Relaxed structures from a DFT study of MeNH2 adsorbed on fluorinated α-Al2O3(0001), with 15.3 bridging F per nm²

They can include metastable forms and reference structures, such as a clean host or a free molecule. Learned potentials proposed many of the starting structures, and made any amorphous part.

A slab (Al42CF42H5NO42), relaxed in r2SCAN+rVV10 with the first 28 atoms held:
133
Lattice="12.5758 0 0 -6.2879 10.891 0 0 0 23" pbc="T T F"
F 10.91 0.639 5
F 1.387 1.123 5.001
F 3.873 1.349 5.001
F 6.419 2.195 5.001
F 9.472 2.679 5
F -0.618 2.905 5
F 1.928 3.751 5
F 4.981 4.235 5
F 7.466 4.461 5
F -2.563 5.307 5
F 0.489 5.791 5
F 2.975 6.017 5
F 5.521 6.863 5
F -4.002 7.347 5
F -1.516 7.573 5
F 1.03 8.419 5.001
F 4.082 8.903 5
F 6.568 9.129 5
F -3.462 9.975 5
F -0.409 10.459 5
F 2.077 10.684 5
Al 5.391 1.038 5.824
Al 0.899 2.593 5.824
Al 8.984 4.149 5.824
Al 4.492 5.705 5.824
Al 0.001 7.261 5.824
Al -4.49 8.817 5.824
Al 3.594 10.373 5.824
Al 2.696 0.519 6.152
Al 10.78 2.074 6.151
Al 6.289 3.631 6.151
Al 1.797 5.189 6.154
Al -2.693 6.742 6.151
Al 5.388 8.297 6.153
Al 0.901 9.853 6.154
O 4.279 0.077 7.066
O 6.777 0.557 7.064
O 9.606 0.925 7.064
O -0.212 1.631 7.065
O 2.286 2.111 7.066
O 5.112 2.481 7.066
O 7.873 3.188 7.065
O 10.371 3.668 7.065
O 0.622 4.034 7.064
O 3.381 4.744 7.066
O 5.88 5.222 7.064
O 8.707 5.591 7.065
O -1.111 6.301 7.064
O 1.389 6.781 7.072
O 4.214 7.147 7.071
O 6.976 7.856 7.064
O -3.101 8.336 7.065
O -0.275 8.704 7.066
O 2.484 9.41 7.072
O 4.982 9.89 7.066
O -4.766 10.259 7.066
Al 8.087 1.555 7.877
Al 3.593 3.113 7.879
Al -0.897 4.669 7.877
Al 7.186 6.223 7.876
Al 2.696 7.78 7.913
Al -1.794 9.336 7.878
Al -6.287 10.889 7.878
Al 5.389 1.041 8.423
Al 0.897 2.591 8.423
Al 8.983 4.149 8.424
Al 4.489 5.709 8.427
Al 0.006 7.261 8.427
Al -4.487 8.816 8.423
Al 3.592 10.368 8.426
O 8.358 0.123 9.231
O 11.187 0.48 9.242
O 1.112 0.961 9.243
O 3.87 1.67 9.243
O 6.694 2.044 9.24
O 9.197 2.519 9.242
O -0.625 3.219 9.239
O 2.205 3.591 9.238
O 4.704 4.076 9.243
O 7.465 4.78 9.241
O -2.287 5.149 9.241
O 0.207 5.62 9.231
O 5.81 6.705 9.231
O 8.305 7.185 9.239
O -1.516 7.892 9.243
O 6.568 9.449 9.237
O -3.183 9.817 9.243
O -0.686 10.298 9.238
O 2.974 6.337 9.253
O 1.308 8.26 9.253
O 3.805 8.741 9.252
Al 1.792 5.184 10.146
Al 5.395 8.296 10.145
Al 0.9 9.86 10.145
Al 2.696 0.519 10.161
Al 10.778 2.071 10.16
Al 6.287 3.635 10.16
Al -2.69 6.742 10.16
Al 8.081 1.561 10.47
Al 3.592 3.115 10.474
Al -0.899 4.662 10.47
Al 7.193 6.226 10.47
Al -1.792 9.335 10.474
Al -6.288 10.889 10.473
Al 2.695 7.778 10.555
F 7.044 0.412 11.301
F 9.593 1.241 11.31
F -0.491 1.462 11.314
F 2.567 1.957 11.312
F 5.106 2.807 11.314
F 7.597 3.027 11.311
F -1.928 3.509 11.31
F 0.614 4.337 11.3
F 3.099 4.581 11.312
F 6.161 5.075 11.31
F 8.705 5.911 11.311
F -1.38 6.13 11.31
F 1.611 6.604 11.28
F 4.255 7.43 11.281
F 6.716 7.698 11.301
F -2.816 8.179 11.314
F -0.276 9.029 11.312
F 2.221 9.306 11.28
F 5.264 9.73 11.309
F -4.773 10.579 11.312
F -2.281 10.802 11.312
N 2.689 7.809 13.589
H 3.455 9.754 13.681
H 4.657 8.479 13.81
H 1.749 8.055 13.877
H 2.87 6.886 13.965
C 3.653 8.774 14.119
H 3.647 8.878 15.21

A slab (Al42CF42H5NO42), relaxed in r2SCAN+rVV10 with the first 28 atoms held:
133
Lattice="12.5758 0 0 -6.2879 10.891 0 0 0 23" pbc="T T F"
F 10.91 0.639 5
F 1.387 1.123 5.001
F 3.873 1.349 5.001
F 6.419 2.195 5.001
F 9.472 2.679 5
F -0.618 2.905 5
F 1.928 3.751 5
F 4.981 4.235 5
F 7.466 4.461 5
F -2.563 5.307 5
F 0.489 5.791 5
F 2.975 6.017 5
F 5.521 6.863 5
F -4.002 7.347 5
F -1.516 7.573 5
F 1.03 8.419 5.001
F 4.082 8.903 5
F 6.568 9.129 5
F -3.462 9.975 5
F -0.409 10.459 5
F 2.077 10.684 5
Al 5.391 1.038 5.824
Al 0.899 2.593 5.824
Al 8.984 4.149 5.824
Al 4.492 5.705 5.824
Al 0.001 7.261 5.824
Al -4.49 8.817 5.824
Al 3.594 10.373 5.824
Al 2.696 0.519 6.153
Al 10.78 2.075 6.152
Al 6.289 3.631 6.152
Al 1.797 5.187 6.152
Al -2.694 6.742 6.152
Al 5.39 8.298 6.152
Al 0.899 9.854 6.153
O 4.28 0.076 7.066
O 6.778 0.556 7.066
O 9.605 0.924 7.066
O -0.212 1.632 7.066
O 2.287 2.112 7.066
O 5.113 2.48 7.066
O 7.873 3.188 7.066
O 10.371 3.668 7.066
O 0.622 4.035 7.066
O 3.382 4.744 7.065
O 5.88 5.224 7.065
O 8.706 5.591 7.065
O -1.11 6.3 7.065
O 1.389 6.78 7.066
O 4.215 7.147 7.066
O 6.975 7.856 7.065
O -3.102 8.336 7.065
O -0.276 8.703 7.066
O 2.483 9.412 7.066
O 4.982 9.892 7.065
O -4.767 10.259 7.066
Al 0.001 0 7.881
Al 8.085 1.556 7.881
Al 3.594 3.112 7.879
Al -0.898 4.668 7.881
Al 7.187 6.224 7.88
Al 2.696 7.78 7.883
Al -1.795 9.335 7.881
Al 5.391 1.036 8.425
Al 0.899 2.593 8.426
Al 8.984 4.149 8.426
Al 4.492 5.705 8.425
Al 0.001 7.261 8.426
Al -4.49 8.817 8.425
Al 3.593 10.373 8.426
O 8.361 0.114 9.242
O 11.188 0.482 9.242
O 1.113 0.961 9.242
O 3.87 1.668 9.241
O 6.696 2.039 9.242
O 9.196 2.517 9.242
O -0.622 3.224 9.241
O 2.206 3.594 9.242
O 4.706 4.073 9.241
O 7.463 4.78 9.243
O -2.286 5.15 9.242
O 0.213 5.628 9.24
O 2.973 6.335 9.242
O 5.8 6.706 9.239
O 8.3 7.184 9.24
O -1.519 7.892 9.241
O 1.308 8.261 9.242
O 3.807 8.741 9.242
O 6.566 9.449 9.239
O -3.184 9.817 9.242
O -0.684 10.296 9.242
Al 2.695 0.517 10.163
Al 10.78 2.075 10.163
Al 6.288 3.631 10.161
Al 1.795 5.188 10.161
Al -2.693 6.742 10.163
Al 5.392 8.299 10.157
Al 0.9 9.854 10.164
Al 0 0 10.476
Al 8.085 1.556 10.477
Al 3.593 3.108 10.472
Al -0.897 4.667 10.477
Al 7.189 6.225 10.474
Al 2.695 7.779 10.482
Al -1.795 9.335 10.477
F 7.055 0.402 11.31
F 9.599 1.243 11.311
F -0.485 1.468 11.311
F 2.565 1.957 11.31
F 5.107 2.803 11.312
F 7.597 3.026 11.31
F -1.927 3.513 11.31
F 0.619 4.352 11.308
F 3.111 4.578 11.31
F 6.154 5.073 11.311
F 8.701 5.91 11.311
F -1.383 6.136 11.31
F 1.667 6.621 11.308
F 4.217 7.461 11.303
F 6.706 7.697 11.303
F -2.825 8.18 11.31
F -0.281 9.022 11.31
F 2.212 9.25 11.31
F 5.26 9.734 11.309
F -4.773 10.577 11.31
F -2.282 10.804 11.31
H 4.249 5.693 13.061
H 5.513 7.649 13.733
N 4.261 5.999 14.025
H 6.424 6.169 14.074
C 5.501 6.721 14.305
H 4.211 5.16 14.589
H 5.529 6.99 15.361

A slab (Al42CF42H5NO42), relaxed in r2SCAN+rVV10 with the first 28 atoms held:
133
Lattice="12.5758 0 0 -6.2879 10.891 0 0 0 23" pbc="T T F"
F 10.91 0.639 5
F 1.387 1.123 5.001
F 3.873 1.349 5.001
F 6.419 2.195 5.001
F 9.472 2.679 5
F -0.618 2.905 5
F 1.928 3.751 5
F 4.981 4.235 5
F 7.466 4.461 5
F -2.563 5.307 5
F 0.489 5.791 5
F 2.975 6.017 5
F 5.521 6.863 5
F -4.002 7.347 5
F -1.516 7.573 5
F 1.03 8.419 5.001
F 4.082 8.903 5
F 6.568 9.129 5
F -3.462 9.975 5
F -0.409 10.459 5
F 2.077 10.684 5
Al 5.391 1.038 5.824
Al 0.899 2.593 5.824
Al 8.984 4.149 5.824
Al 4.492 5.705 5.824
Al 0.001 7.261 5.824
Al -4.49 8.817 5.824
Al 3.594 10.373 5.824
Al 2.696 0.519 6.153
Al 10.78 2.075 6.152
Al 6.289 3.631 6.152
Al 1.797 5.186 6.152
Al -2.694 6.742 6.152
Al 5.39 8.298 6.152
Al 0.899 9.854 6.153
O 4.28 0.076 7.066
O 6.778 0.556 7.066
O 9.605 0.924 7.066
O -0.211 1.632 7.066
O 2.287 2.112 7.066
O 5.113 2.48 7.066
O 7.873 3.188 7.066
O 10.371 3.668 7.066
O 0.622 4.036 7.066
O 3.382 4.744 7.065
O 5.88 5.224 7.065
O 8.706 5.591 7.065
O -1.11 6.3 7.065
O 1.389 6.78 7.066
O 4.215 7.147 7.066
O 6.975 7.856 7.065
O -3.102 8.336 7.065
O -0.276 8.703 7.066
O 2.483 9.412 7.066
O 4.982 9.891 7.066
O -4.767 10.259 7.066
Al 0.001 0 7.881
Al 8.086 1.556 7.881
Al 3.594 3.112 7.879
Al -0.898 4.668 7.881
Al 7.187 6.224 7.88
Al 2.695 7.78 7.882
Al -1.795 9.335 7.881
Al 5.391 1.036 8.425
Al 0.899 2.593 8.426
Al 8.984 4.149 8.426
Al 4.492 5.705 8.424
Al 0.001 7.261 8.426
Al -4.49 8.817 8.425
Al 3.593 10.373 8.426
O 8.361 0.113 9.242
O 11.188 0.482 9.242
O 1.113 0.961 9.242
O 3.87 1.668 9.242
O 6.696 2.039 9.242
O 9.197 2.517 9.242
O -0.621 3.224 9.242
O 2.206 3.594 9.242
O 4.706 4.073 9.241
O 7.463 4.78 9.242
O -2.286 5.15 9.242
O 0.214 5.628 9.241
O 2.973 6.336 9.242
O 5.8 6.706 9.239
O 8.3 7.184 9.24
O -1.519 7.892 9.242
O 1.308 8.261 9.242
O 3.807 8.74 9.242
O 6.565 9.449 9.24
O -3.184 9.817 9.242
O -0.684 10.296 9.242
Al 2.695 0.517 10.163
Al 10.78 2.075 10.163
Al 6.289 3.63 10.161
Al 1.796 5.188 10.161
Al -2.693 6.742 10.163
Al 5.392 8.299 10.158
Al 0.9 9.854 10.164
Al 0 0 10.476
Al 8.085 1.556 10.477
Al 3.594 3.109 10.472
Al -0.897 4.667 10.477
Al 7.189 6.225 10.475
Al 2.695 7.78 10.481
Al -1.795 9.335 10.477
F 7.055 0.402 11.31
F 9.599 1.243 11.311
F -0.485 1.468 11.311
F 2.565 1.957 11.31
F 5.107 2.802 11.312
F 7.598 3.026 11.31
F -1.926 3.513 11.311
F 0.619 4.352 11.308
F 3.111 4.579 11.31
F 6.154 5.072 11.309
F 8.701 5.91 11.311
F -1.383 6.136 11.31
F 1.668 6.622 11.309
F 4.216 7.461 11.306
F 6.706 7.697 11.303
F -2.825 8.18 11.31
F -0.28 9.022 11.31
F 2.212 9.25 11.31
F 5.26 9.734 11.309
F -4.773 10.577 11.31
F -2.282 10.804 11.31
H 4.274 5.68 13.068
H 5.618 7.563 13.768
N 4.368 5.91 14.049
H 6.531 6.057 13.955
C 5.633 6.601 14.283
H 4.353 5.03 14.549
H 5.74 6.806 15.349

A slab (Al42CF42H5NO42), relaxed in r2SCAN+rVV10 with the first 28 atoms held:
133
Lattice="12.5758 0 0 -6.2879 10.891 0 0 0 23" pbc="T T F"
F 10.91 0.639 5
F 1.387 1.123 5.001
F 3.873 1.349 5.001
F 6.419 2.195 5.001
F 9.472 2.679 5
F -0.618 2.905 5
F 1.928 3.751 5
F 4.981 4.235 5
F 7.466 4.461 5
F -2.563 5.307 5
F 0.489 5.791 5
F 2.975 6.017 5
F 5.521 6.863 5
F -4.002 7.347 5
F -1.516 7.573 5
F 1.03 8.419 5.001
F 4.082 8.903 5
F 6.568 9.129 5
F -3.462 9.975 5
F -0.409 10.459 5
F 2.077 10.684 5
Al 5.391 1.038 5.824
Al 0.899 2.593 5.824
Al 8.984 4.149 5.824
Al 4.492 5.705 5.824
Al 0.001 7.261 5.824
Al -4.49 8.817 5.824
Al 3.594 10.373 5.824
Al 2.696 0.519 6.153
Al 10.78 2.074 6.153
Al 6.289 3.631 6.152
Al 1.797 5.186 6.152
Al -2.694 6.742 6.152
Al 5.39 8.299 6.152
Al 0.899 9.854 6.152
O 4.28 0.076 7.066
O 6.779 0.556 7.066
O 9.605 0.924 7.066
O -0.212 1.632 7.066
O 2.287 2.112 7.066
O 5.114 2.48 7.066
O 7.873 3.188 7.066
O 10.371 3.668 7.066
O 0.622 4.036 7.066
O 3.382 4.744 7.066
O 5.88 5.224 7.066
O 8.707 5.592 7.065
O -1.11 6.3 7.066
O 1.388 6.78 7.066
O 4.215 7.147 7.066
O 6.975 7.856 7.065
O -3.103 8.335 7.065
O -0.277 8.703 7.066
O 2.483 9.412 7.066
O 4.982 9.892 7.066
O -4.768 10.259 7.066
Al 0.001 0 7.884
Al 8.086 1.556 7.881
Al 3.594 3.112 7.88
Al -0.897 4.668 7.881
Al 7.187 6.224 7.878
Al 2.696 7.78 7.881
Al -1.796 9.336 7.88
Al 5.391 1.037 8.425
Al 0.898 2.593 8.426
Al 8.984 4.148 8.425
Al 4.492 5.705 8.426
Al 0.001 7.261 8.426
Al -4.491 8.817 8.425
Al 3.594 10.373 8.426
O 8.362 0.113 9.242
O 11.189 0.482 9.242
O 1.112 0.961 9.241
O 3.871 1.67 9.24
O 6.697 2.038 9.242
O 9.197 2.517 9.242
O -0.622 3.225 9.242
O 2.206 3.594 9.242
O 4.706 4.073 9.242
O 7.464 4.78 9.241
O -2.287 5.151 9.242
O 0.214 5.629 9.242
O 2.972 6.336 9.241
O 5.799 6.706 9.241
O 8.299 7.185 9.241
O -1.52 7.892 9.243
O 1.307 8.262 9.242
O 3.806 8.74 9.24
O 6.566 9.447 9.242
O -3.182 9.817 9.239
O -0.683 10.296 9.241
Al 2.697 0.52 10.156
Al 10.781 2.074 10.164
Al 6.288 3.629 10.163
Al 1.797 5.186 10.163
Al -2.694 6.742 10.161
Al 5.389 8.299 10.161
Al 0.9 9.854 10.163
Al 0 0 10.483
Al 8.086 1.556 10.477
Al 3.593 3.112 10.476
Al -0.898 4.668 10.477
Al 7.186 6.22 10.472
Al 2.696 7.779 10.477
Al -1.794 9.337 10.474
F 7.056 0.401 11.31
F 9.6 1.243 11.31
F -0.483 1.471 11.31
F 2.566 1.955 11.31
F 5.108 2.798 11.31
F 7.599 3.024 11.31
F -1.927 3.514 11.31
F 0.616 4.355 11.311
F 3.108 4.58 11.311
F 6.159 5.068 11.31
F 8.7 5.915 11.313
F -1.386 6.138 11.311
F 1.667 6.625 11.311
F 4.212 7.463 11.308
F 6.704 7.69 11.31
F -2.828 8.185 11.312
F -0.282 9.022 11.311
F 2.21 9.248 11.31
F 5.259 9.732 11.308
F -4.765 10.573 11.302
F -2.278 10.807 11.305
H -4.749 8.834 13.069
H -3.528 10.824 13.731
N -4.805 9.19 14.014
H -2.652 9.363 14.214
C -3.587 9.926 14.347
H 7.678 8.38 14.616
H -3.637 10.25 15.387
